Relaxed structures: Fm-3m Co2MnSi(111) on Fm-3m Co2MnAl(111)

1 cell of Co2MnSi(111) on 1 of Co2MnAl(111), with [01-1] along [10-1]; the film is strained by +1.3% and +1.3% in the plane and −1.4% along its normal. The learned potential PET-MAD placed the film on the substrate, for up to three pairs of terminations. DFT then relaxed up to 6 Å on each side of the interface, with the rest of the substrate held and the rest of the film rigid, and the same atoms of each slab alone.

The interface (4 Al, 16 Co, 8 Mn and 4 Si atoms), relaxed in r2SCAN+rVV10:
32
Lattice="3.992 0 0 -1.996 3.4572 0 0 0 38.4" pbc="T T F"
Co 0 0 6.754
Al 1.996 1.152 7.569
Co 0 2.305 8.384
Mn 0 0 9.199
Co 1.996 1.152 10.014
Al 0 2.305 10.829
Co 0 0 11.643
Mn 1.996 1.152 12.458
Co 0 2.305 13.273
Al 3.991 0 14.08
Co 1.994 1.153 14.91
Mn 0.001 2.304 15.733
Co -1.994 3.455 16.526
Al 1.997 1.151 17.341
Co 0 2.303 18.296
Mn 1.995 3.456 18.908
Mn 2 1.152 20.012
Co 0.003 2.304 20.726
Si -1.995 3.457 21.561
Co 1.996 1.152 22.39
Mn -0.001 2.304 23.162
Co 1.995 3.456 23.959
Si 1.995 1.152 24.768
Co -0.001 2.304 25.569
Mn 1.995 3.456 26.362
Co 1.995 1.151 27.155
Si -0.001 2.304 27.948
Co 1.995 3.456 28.74
Mn 1.995 1.151 29.533
Co -0.001 2.304 30.326
Si 1.995 3.456 31.119
Co 1.995 1.151 31.912

The slab of Fm-3m Co2MnAl(111) alone (4 Al, 8 Co and 4 Mn atoms), relaxed in r2SCAN+rVV10:
16
Lattice="3.992 0 0 -1.996 3.4572 0 0 0 25.6" pbc="T T F"
Co 0 0 6.689
Al 1.996 1.152 7.503
Co 0 2.305 8.318
Mn 0 0 9.133
Co 1.996 1.152 9.948
Al 0 2.305 10.763
Co 0 0 11.578
Mn 1.996 1.152 12.393
Co 0 2.305 13.207
Al 0 0 14.031
Co 1.995 1.153 14.849
Mn 0.001 2.304 15.646
Co -1.994 3.456 16.516
Al 1.997 1.152 17.26
Co 0.001 2.304 18.079
Mn -1.995 3.457 18.977

The strained slab of Fm-3m Co2MnSi(111) alone (8 Co, 4 Mn and 4 Si atoms), relaxed in r2SCAN+rVV10:
16
Lattice="3.992 0 0 -1.996 3.4572 0 0 0 25.6" pbc="T T F"
Mn 1.985 1.141 6.687
Co -0.01 2.292 7.626
Si 1.985 3.445 8.409
Co 1.984 1.141 9.168
Mn -0.012 2.293 10.002
Co 1.984 3.446 10.795
Si 1.982 1.142 11.583
Co -0.014 2.295 12.404
Mn 1.982 3.447 13.196
Co 1.982 1.142 13.989
Si -0.014 2.295 14.782
Co 1.982 3.447 15.575
Mn 1.982 1.142 16.368
Co -0.014 2.295 17.161
Si 1.982 3.447 17.954
Co 1.982 1.142 18.747

The interface (4 Al, 16 Co, 8 Mn and 4 Si atoms), relaxed in r2SCAN+rVV10:
32
Lattice="3.992 0 0 -1.996 3.4572 0 0 0 38.4" pbc="T T F"
Al 1.996 1.152 6.79
Co 0 2.305 7.605
Mn 0 0 8.42
Co 1.996 1.152 9.235
Al 0 2.305 10.05
Co 0 0 10.864
Mn 1.996 1.152 11.679
Co 0 2.305 12.494
Al 0 0 13.309
Co 1.995 1.153 14.126
Mn 0.002 2.304 14.947
Co -1.992 3.455 15.751
Al 1.998 1.151 16.563
Co 0.002 2.304 17.463
Mn -1.992 3.455 18.164
Co 1.996 1.152 19.141
Co 0.009 2.299 19.847
Mn -1.992 3.454 20.77
Co 2.002 1.149 21.544
Si 0.005 2.301 22.365
Co -1.991 3.453 23.171
Mn 2.001 1.149 23.962
Co 0.004 2.302 24.747
Si -1.992 3.454 25.569
Co 2 1.15 26.361
Mn 0.004 2.302 27.154
Co -1.992 3.454 27.947
Si 2 1.15 28.74
Co 0.004 2.302 29.533
Mn -1.992 3.454 30.326
Co 2 1.15 31.119
Si 0.004 2.302 31.912

The slab of Fm-3m Co2MnAl(111) alone (4 Al, 8 Co and 4 Mn atoms), relaxed in r2SCAN+rVV10:
16
Lattice="3.992 0 0 -1.996 3.4572 0 0 0 25.6" pbc="T T F"
Al 1.996 1.152 6.689
Co 0 2.305 7.503
Mn 0 0 8.318
Co 1.996 1.152 9.133
Al 0 2.305 9.948
Co 0 0 10.763
Mn 1.996 1.152 11.578
Co 0 2.305 12.393
Al 0 0 13.207
Co 1.997 1.152 14.023
Mn 0.002 2.304 14.864
Co -1.993 3.456 15.638
Al 1.999 1.151 16.442
Co 0.004 2.303 17.456
Mn -1.992 3.455 18.036
Co 1.998 1.151 18.813

The strained slab of Fm-3m Co2MnSi(111) alone (8 Co, 4 Mn and 4 Si atoms), relaxed in r2SCAN+rVV10:
16
Lattice="3.992 0 0 -1.996 3.4572 0 0 0 25.6" pbc="T T F"
Co -0.01 2.308 6.888
Mn 3.983 0.003 7.649
Co 1.985 1.156 8.379
Si -0.009 2.308 9.194
Co 3.984 0.002 10.035
Mn 1.988 1.155 10.782
Co -0.007 2.307 11.587
Si 3.984 0.002 12.404
Co 1.988 1.154 13.196
Mn -0.008 2.307 13.989
Co 3.984 0.002 14.782
Si 1.988 1.154 15.575
Co -0.008 2.307 16.368
Mn 3.984 0.002 17.161
Co 1.988 1.154 17.954
Si -0.008 2.307 18.747

The interface (4 Al, 16 Co, 8 Mn and 4 Si atoms), relaxed in r2SCAN+rVV10:
32
Lattice="3.992 0 0 -1.996 3.4572 0 0 0 38.4" pbc="T T F"
Al 1.996 1.152 6.771
Co 0 2.305 7.586
Mn 0 0 8.401
Co 1.996 1.152 9.216
Al 0 2.305 10.031
Co 0 0 10.846
Mn 1.996 1.152 11.661
Co 0 2.305 12.476
Al 0 0 13.29
Co 1.996 1.152 14.098
Mn 0.002 2.303 14.93
Co -1.994 3.455 15.721
Al 1.998 1.15 16.555
Co 0.002 2.302 17.393
Mn -1.992 3.453 18.167
Co 2.001 1.147 19.049
Mn 0.006 2.299 19.816
Co -1.99 3.451 20.647
Si 2.003 1.145 21.406
Co 0.008 2.297 22.247
Mn -1.987 3.449 23.026
Co 2.005 1.143 23.818
Si 0.009 2.296 24.618
Co -1.986 3.447 25.428
Mn 2.006 1.143 26.221
Co 0.01 2.295 27.014
Si -1.986 3.447 27.807
Co 2.006 1.143 28.599
Mn 0.01 2.295 29.392
Co -1.986 3.447 30.185
Si 2.006 1.143 30.978
Co 0.01 2.295 31.771
